Relaxed structures: Ag3CuBr8

Hydrostatic pressure was applied to Ag3CuBr8. The atoms and the lattice relaxed at each pressure.

Ag3CuBr8 (R-3m), unstable to distortion according to a learned potential, relaxed in LDA (Quantum ESPRESSO):
{"group": "R-3m", "cell": {"a": 9.174, "c": 11.504}, "sites": [["Ag", "9d", 0, 0.5, 0.5], ["Br", "6c", 0, 0, 0.1436], ["Br", "18h", 0.0694, 0.5347, 0.2795], ["Cu", "3b", 0, 0, 0.5]]}

Ag3CuBr8 (R-3m), unstable to distortion according to a learned potential, relaxed in revTPSS (VASP):
{"group": "R-3m", "cell": {"a": 9.413, "c": 11.807}, "sites": [["Ag", "9d", 0, 0.5, 0.5], ["Br", "6c", 0, 0, 0.1441], ["Br", "18h", 0.0712, 0.5356, 0.28], ["Cu", "3b", 0, 0, 0.5]]}

Ag3CuBr8 (R-3m), unstable to distortion according to a learned potential, relaxed in OFR2 (VASP):
{"group": "R-3m", "cell": {"a": 9.328, "c": 11.718}, "sites": [["Ag", "9d", 0, 0.5, 0.5], ["Br", "6c", 0, 0, 0.1433], ["Br", "18h", 0.0721, 0.5361, 0.2806], ["Cu", "3b", 0, 0, 0.5]]}

Ag3CuBr8 (R-3m), at 1 GPa, relaxed in r2SCAN (VASP):
{"group": "R-3m", "cell": {"a": 9.373, "c": 11.811}, "sites": [["Ag", "9d", 0, 0.5, 0.5], ["Br", "6c", 0, 0, 0.1434], ["Br", "18h", 0.0727, 0.5363, 0.2806], ["Cu", "3b", 0, 0, 0.5]]}

Ag3CuBr8 (R-3m), at 1 GPa, relaxed in PBEsol (VASP):
{"group": "R-3m", "cell": {"a": 9.245, "c": 11.593}, "sites": [["Ag", "9d", 0, 0.5, 0.5], ["Br", "6c", 0, 0, 0.1437], ["Br", "18h", 0.0696, 0.5348, 0.2797], ["Cu", "3b", 0, 0, 0.5]]}

Ag3CuBr8 (R-3m), at 1 GPa, relaxed in LDA (Quantum ESPRESSO):
{"group": "R-3m", "cell": {"a": 9.115, "c": 11.46}, "sites": [["Ag", "9d", 0, 0.5, 0.5], ["Br", "6c", 0, 0, 0.1437], ["Br", "18h", 0.0688, 0.5344, 0.2793], ["Cu", "3b", 0, 0, 0.5]]}

Ag3CuBr8 (R-3m), at 1 GPa, relaxed in revTPSS (VASP):
{"group": "R-3m", "cell": {"a": 9.334, "c": 11.749}, "sites": [["Ag", "9d", 0, 0.5, 0.5], ["Br", "6c", 0, 0, 0.1442], ["Br", "18h", 0.0704, 0.5352, 0.2797], ["Cu", "3b", 0, 0, 0.5]]}

Ag3CuBr8 (R-3m), at 2 GPa, relaxed in r2SCAN (VASP):
{"group": "R-3m", "cell": {"a": 9.304, "c": 11.757}, "sites": [["Ag", "9d", 0, 0.5, 0.5], ["Br", "6c", 0, 0, 0.1435], ["Br", "18h", 0.072, 0.536, 0.2804], ["Cu", "3b", 0, 0, 0.5]]}

Ag3CuBr8 (R-3m), at 2 GPa, relaxed in PBEsol (VASP):
{"group": "R-3m", "cell": {"a": 9.182, "c": 11.545}, "sites": [["Ag", "9d", 0, 0.5, 0.5], ["Br", "6c", 0, 0, 0.1438], ["Br", "18h", 0.069, 0.5345, 0.2794], ["Cu", "3b", 0, 0, 0.5]]}

Ag3CuBr8 (R-3m), at 2 GPa, relaxed in LDA (Quantum ESPRESSO):
{"group": "R-3m", "cell": {"a": 9.063, "c": 11.419}, "sites": [["Ag", "9d", 0, 0.5, 0.5], ["Br", "6c", 0, 0, 0.1437], ["Br", "18h", 0.0684, 0.5342, 0.2791], ["Cu", "3b", 0, 0, 0.5]]}

Ag3CuBr8 (R-3m), at 2 GPa, relaxed in revTPSS (VASP):
{"group": "R-3m", "cell": {"a": 9.266, "c": 11.695}, "sites": [["Ag", "9d", 0, 0.5, 0.5], ["Br", "6c", 0, 0, 0.1443], ["Br", "18h", 0.0698, 0.5349, 0.2794], ["Cu", "3b", 0, 0, 0.5]]}

Ag3CuBr8 (R-3m), at 4 GPa, relaxed in r2SCAN (VASP):
{"group": "R-3m", "cell": {"a": 9.185, "c": 11.658}, "sites": [["Ag", "9d", 0, 0.5, 0.5], ["Br", "6c", 0, 0, 0.1436], ["Br", "18h", 0.071, 0.5355, 0.2801], ["Cu", "3b", 0, 0, 0.5]]}

Ag3CuBr8 (R-3m), at 4 GPa, relaxed in PBEsol (VASP):
{"group": "R-3m", "cell": {"a": 9.074, "c": 11.459}, "sites": [["Ag", "9d", 0, 0.5, 0.5], ["Br", "6c", 0, 0, 0.1439], ["Br", "18h", 0.0681, 0.5341, 0.279], ["Cu", "3b", 0, 0, 0.5]]}

Ag3CuBr8 (R-3m), at 4 GPa, relaxed in LDA (Quantum ESPRESSO):
{"group": "R-3m", "cell": {"a": 8.97, "c": 11.342}, "sites": [["Ag", "9d", 0, 0.5, 0.5], ["Br", "6c", 0, 0, 0.1438], ["Br", "18h", 0.0676, 0.5338, 0.2788], ["Cu", "3b", 0, 0, 0.5]]}

Ag3CuBr8 (R-3m), at 4 GPa, relaxed in revTPSS (VASP):
{"group": "R-3m", "cell": {"a": 9.149, "c": 11.597}, "sites": [["Ag", "9d", 0, 0.5, 0.5], ["Br", "6c", 0, 0, 0.1443], ["Br", "18h", 0.0688, 0.5344, 0.2791], ["Cu", "3b", 0, 0, 0.5]]}

Ag3CuBr8 (R-3m), at 4 GPa, relaxed in OFR2 (VASP):
{"group": "R-3m", "cell": {"a": 9.082, "c": 11.532}, "sites": [["Ag", "9d", 0, 0.5, 0.5], ["Br", "6c", 0, 0, 0.1436], ["Br", "18h", 0.0698, 0.5349, 0.2797], ["Cu", "3b", 0, 0, 0.5]]}
